Relaxed structures from a DFT study of the reaction O-H* + SiHCl3 → O-SiCl3* + H2 (first ligand exchange) on amorphous SiO2 with 4.1 OH per nm²

They can include metastable forms, forms that only their symmetry keeps from distorting, and reference structures, such as a clean host or a free molecule. Many lattices were held, and may come from another functional. Learned potentials proposed many of the starting structures, and made any amorphous part.

A slab (3 Cl, 11 H, 60 O and 30 Si atoms), relaxed in r2SCAN+rVV10 with the first 34 atoms held:
104
Lattice="12.0481 0 0 -0.1842 12.0409 0 0 0 27.5" pbc="T T F"
H 6.495 8.504 6
H 1.397 2.37 6.221
H 5.891 4.253 6.189
H 11.44 11.547 6.235
O 0.269 11.591 6.618
O 0.771 2.226 6.933
O 8.161 3.645 7.092
H 10.633 4.226 7.212
Si 6.606 3.958 7.436
Si 6.571 8.685 7.449
Si 0.771 0.764 7.654
O 7.192 10.182 7.743
H 2.94 4.14 7.884
Si 9.444 3.98 8.027
O 5.941 2.668 8.148
O 7.549 7.546 8.092
O 5.076 8.57 8.086
O 2.237 0.405 8.21
O 6.488 5.182 8.481
O 9.145 0.083 8.704
O 11.695 0.874 8.784
O 9.067 5.368 8.81
O 3.884 10.753 8.875
O 9.703 2.679 8.951
Si 7.654 6.183 8.968
Si 7.948 10.878 9
Si 3.326 0.06 9.347
Si 10.2 1.178 9.301
Si 4.285 9.267 9.312
O 8.806 9.659 9.647
O 2.968 8.441 9.835
O 6.863 11.426 10.101
O 5.329 9.28 10.562
O 2.308 11.819 10.685
Si 3.018 4.287 9.325
O 3.009 5.883 9.459
O 4.472 1.164 9.661
Si 5.365 2.515 9.666
O 4.389 3.75 9.991
O 1.814 3.552 10.128
O 7.328 6.411 10.54
Si 2.851 7.018 10.564
O 6.535 2.63 10.794
O 10.362 1.097 10.902
Si 9.179 9.493 11.221
O 1.399 6.788 11.256
O 10.655 10.037 11.506
O 11.755 3.273 11.554
O 4.128 7.029 11.578
O 9.062 3.203 11.713
Si 1.324 3.289 11.653
O 9.021 7.967 11.686
Si 7.093 11.507 11.713
Si 10.462 2.376 11.899
Si 4.971 8.391 11.916
O 7.978 0.875 12.023
Si 7.638 2.452 11.969
Si 7.691 7.083 11.959
Si 1.993 0.268 12.137
O 8.131 10.348 12.108
O 1.967 1.902 12.223
O 0.307 11.799 12.358
O 6.41 7.95 12.505
O 1.762 4.559 12.596
Si 1.179 6.083 12.702
O 5.837 11.408 12.739
Si 11.409 10.589 12.82
O 4.009 9.246 12.889
O 8.056 6.059 13.156
O 11.712 6.027 13.292
O 2.713 11.573 13.26
O 10.672 1.867 13.408
O 0.198 9.317 13.361
O 7.194 2.82 13.484
O 1.919 7.139 13.71
O 10.379 11.246 13.903
Si 3.332 10.249 13.971
Si 1.095 8.408 14.36
Si 5.875 11.417 14.396
Si 10.305 0.712 14.477
Cl 4.669 4.947 14.485
Si 8.396 6.54 14.68
O 8.725 0.91 14.801
Si 7.431 1.92 14.834
O 8.412 8.13 14.848
H 7.669 8.758 14.802
O 6.188 0.887 14.948
Si 11.435 6.207 14.91
O 2.247 9.432 14.875
O 7.073 10.459 14.941
O 4.503 10.779 14.94
H 7.948 10.867 14.954
O 9.855 6.036 15.141
O 0.036 7.66 15.358
O 7.305 5.775 15.647
O 11.226 0.841 15.795
O 0.073 5.011 15.766
Si 5.715 5.882 15.943
H 7.627 3.838 15.979
Cl 5.149 7.823 16.014
O 7.546 2.884 16.111
H 0.971 5.142 16.078
H 11.261 1.689 16.246
Cl 5.342 5.003 17.718

A slab (3 Cl, 11 H, 60 O and 30 Si atoms), relaxed in r2SCAN+rVV10 with the first 34 atoms held:
104
Lattice="12.0481 0 0 -0.1842 12.0409 0 0 0 27.5" pbc="T T F"
H 6.495 8.504 6
H 1.397 2.37 6.221
H 5.891 4.253 6.189
H 11.44 11.547 6.236
O 0.269 11.59 6.618
O 0.771 2.226 6.933
O 8.161 3.645 7.092
H 10.634 4.226 7.212
Si 6.606 3.958 7.436
Si 6.571 8.685 7.449
Si 0.771 0.764 7.654
O 7.192 10.182 7.744
H 2.94 4.14 7.884
Si 9.444 3.98 8.027
O 5.941 2.668 8.148
O 7.549 7.546 8.092
O 5.076 8.57 8.086
O 2.237 0.405 8.21
O 6.488 5.182 8.481
O 9.145 0.083 8.704
O 11.695 0.874 8.784
O 9.067 5.368 8.81
O 3.884 10.753 8.875
O 9.703 2.679 8.951
Si 7.654 6.183 8.968
Si 7.948 10.878 9
Si 3.326 0.06 9.346
Si 10.2 1.178 9.301
Si 4.285 9.267 9.312
O 8.806 9.659 9.647
O 2.968 8.441 9.835
O 6.863 11.426 10.101
O 5.329 9.28 10.562
O 2.308 11.819 10.685
Si 3.015 4.295 9.329
O 3.007 5.891 9.462
O 4.472 1.164 9.661
Si 5.366 2.516 9.671
O 4.383 3.748 9.991
O 1.804 3.588 10.147
O 7.323 6.419 10.536
Si 2.85 7.021 10.574
O 6.528 2.622 10.813
O 10.357 1.096 10.902
Si 9.198 9.473 11.215
O 1.404 6.792 11.28
O 10.687 9.997 11.493
O 11.733 3.283 11.559
O 4.134 7.029 11.58
Si 1.303 3.312 11.666
O 9.005 7.96 11.714
Si 7.11 11.492 11.705
O 9.044 3.185 11.769
Si 10.453 2.369 11.908
Si 4.962 8.402 11.912
O 7.974 0.862 12.034
Si 7.612 2.435 12.011
Si 7.657 7.083 11.966
Si 2.015 0.283 12.142
O 8.183 10.363 12.106
O 1.955 1.916 12.212
O 0.337 11.789 12.385
O 6.409 8 12.489
O 1.708 4.576 12.635
Si 1.183 6.122 12.746
O 5.867 11.33 12.727
O 3.969 9.262 12.847
Si 11.435 10.567 12.806
O 7.942 6.049 13.169
O 2.767 11.627 13.272
O 10.716 1.825 13.401
O 11.721 6.129 13.356
O 0.239 9.309 13.354
O 7.143 2.76 13.524
O 1.973 7.169 13.718
O 10.369 11.212 13.876
Si 3.374 10.279 13.959
Si 1.179 8.45 14.369
Si 5.955 11.283 14.382
Si 10.288 0.682 14.45
H 8.018 10.408 14.499
Si 8.24 6.465 14.729
O 9.706 7.193 14.746
O 8.752 0.936 14.827
Si 11.196 6.605 14.843
Si 7.387 1.859 14.884
O 2.288 9.496 14.883
O 7.134 10.264 14.859
O 4.575 10.681 14.941
O 6.231 0.735 14.953
H 7.032 8.345 15.138
O 7.11 7.404 15.362
O 0.153 7.76 15.422
Cl 1.295 2.919 15.464
O 8.357 5.113 15.628
O 11.208 0.847 15.773
H 11.83 4.696 15.905
H 9.265 4.951 15.941
O 11.103 5.33 15.853
H 7.557 3.713 16.068
O 7.323 2.768 16.187
Si 0.387 1.466 16.586
Cl 1.751 0.038 16.974
Cl 11.761 2.314 18.286

A slab (3 Cl, 11 H, 60 O and 30 Si atoms), relaxed in r2SCAN+rVV10 with the first 34 atoms held:
104
Lattice="12.0481 0 0 -0.1842 12.0409 0 0 0 27.5" pbc="T T F"
H 6.495 8.504 6
H 1.397 2.37 6.221
H 5.891 4.253 6.189
H 11.44 11.547 6.236
O 0.269 11.59 6.618
O 0.771 2.226 6.933
O 8.161 3.645 7.092
H 10.634 4.226 7.212
Si 6.606 3.958 7.436
Si 6.571 8.685 7.449
Si 0.771 0.764 7.654
O 7.192 10.182 7.744
H 2.94 4.14 7.884
Si 9.444 3.98 8.027
O 5.941 2.668 8.148
O 7.549 7.546 8.092
O 5.076 8.57 8.086
O 2.237 0.405 8.21
O 6.488 5.182 8.481
O 9.145 0.083 8.704
O 11.695 0.874 8.784
O 9.067 5.368 8.81
O 3.884 10.753 8.875
O 9.703 2.679 8.951
Si 7.654 6.183 8.968
Si 7.948 10.878 9
Si 3.326 0.06 9.346
Si 10.2 1.178 9.301
Si 4.285 9.267 9.312
O 8.806 9.659 9.647
O 2.968 8.441 9.835
O 6.863 11.426 10.101
O 5.329 9.28 10.562
O 2.308 11.819 10.685
Si 3.008 4.294 9.331
O 2.995 5.89 9.461
O 4.474 1.165 9.662
Si 5.362 2.52 9.671
O 4.383 3.754 9.989
O 1.807 3.575 10.153
O 7.313 6.425 10.53
Si 2.846 7.02 10.577
O 6.519 2.63 10.828
O 10.328 1.08 10.904
Si 9.21 9.471 11.21
O 1.408 6.789 11.291
O 10.702 9.981 11.482
O 11.732 3.252 11.552
O 4.141 7.022 11.569
Si 1.303 3.303 11.674
O 9.001 7.962 11.709
Si 7.106 11.477 11.703
O 9.044 3.171 11.772
Si 10.454 2.346 11.918
Si 4.958 8.398 11.91
Si 7.61 2.442 12.015
Si 7.652 7.089 11.958
Si 2.015 0.276 12.146
O 7.921 0.86 12.089
O 8.205 10.375 12.103
O 1.959 1.91 12.226
O 0.336 11.781 12.372
O 6.409 8.009 12.489
O 1.695 4.567 12.639
O 5.857 11.264 12.707
Si 1.174 6.116 12.759
O 3.956 9.245 12.848
Si 11.449 10.549 12.798
O 7.933 6.041 13.144
O 11.711 6.148 13.35
O 0.26 9.298 13.34
O 2.769 11.614 13.271
O 10.705 1.803 13.409
O 7.179 2.784 13.557
O 1.977 7.157 13.728
O 10.375 11.188 13.861
Si 3.358 10.259 13.961
Si 1.172 8.433 14.377
Si 5.951 11.226 14.354
Si 10.354 0.647 14.48
H 8.017 10.348 14.451
Si 8.251 6.445 14.705
O 9.703 7.175 14.736
Si 7.423 1.784 14.824
O 6.245 0.701 14.887
O 8.803 0.94 14.879
Si 11.197 6.574 14.864
O 2.279 9.487 14.893
O 7.145 10.242 14.855
O 4.573 10.658 14.938
H 7.033 8.309 15.155
O 7.109 7.364 15.36
O 0.142 7.754 15.423
H 7.743 4.431 15.626
O 8.447 5.09 15.571
O 11.315 0.708 15.77
O 11.256 5.304 15.859
H 10.388 4.915 16.046
O 7.326 2.712 16.163
H 11.233 1.452 16.374
Si 7.725 2.537 17.726
Cl 9.715 2.909 17.95
Cl 7.332 0.656 18.331
Cl 6.685 3.888 18.787
